Relaxed structures from a DFT study of gaseous TeH(SiMe3); name: hydrido(trimethylsilyl)tellurium

They can include metastable forms and fragments. An ion may have rearranged or come apart. Learned potentials proposed many of the starting structures.

The neutral form of TeH(SiMe3) (3 C, 10 H, 1 Si and 1 Te atoms, singlet), relaxed in ωB97X-D3(BJ):
15
pbc="F F F"
Te 1.366 -1.195 1.985
H 0.968 0.034 3.018
C 0.351 -1.323 -1.335
Si 0.124 -0.15 0.102
C 0.852 1.527 -0.278
C -1.68 0.015 0.555
H -0.059 -2.319 -1.106
H 1.416 -1.44 -1.591
H -0.171 -0.937 -2.226
H 0.777 2.195 0.594
H 0.315 1.999 -1.118
H 1.915 1.441 -0.549
H -2.246 0.469 -0.275
H -1.806 0.653 1.444
H -2.121 -0.969 0.78

The cation of TeH(SiMe3) (3 C, 10 H, 1 Si and 1 Te atoms, charge +1, doublet), relaxed in ωB97X-D3(BJ):
15
pbc="F F F"
Te 1.326 -1.8 1.427
H 1.155 -0.874 2.789
C 0.075 -0.905 -1.723
Si 0.031 -0.087 -0.066
C 1.054 1.446 0.091
C -1.631 -0.016 0.743
H -0.438 -1.879 -1.72
H 1.102 -1.04 -2.094
H -0.453 -0.257 -2.443
H 1.092 1.82 1.126
H 0.582 2.23 -0.527
H 2.08 1.307 -0.281
H -2.258 0.683 0.162
H -1.579 0.365 1.774
H -2.14 -0.992 0.743

The anion of TeH(SiMe3) (3 C, 10 H, 1 Si and 1 Te atoms, charge -1, doublet), relaxed in ωB97X-D3(BJ):
15
pbc="F F F"
Te 0.804 -0.686 2.588
H -0.22 1.39 2.691
C 0.64 -1.585 -0.875
Si 0.151 -0.191 0.309
C 0.969 1.375 -0.353
C -1.714 0.027 0.123
H 0.16 -2.531 -0.575
H 1.731 -1.743 -0.853
H 0.339 -1.351 -1.912
H 0.722 2.221 0.306
H 0.633 1.605 -1.38
H 2.065 1.257 -0.358
H -1.99 0.286 -0.915
H -2.056 0.827 0.798
H -2.235 -0.902 0.406
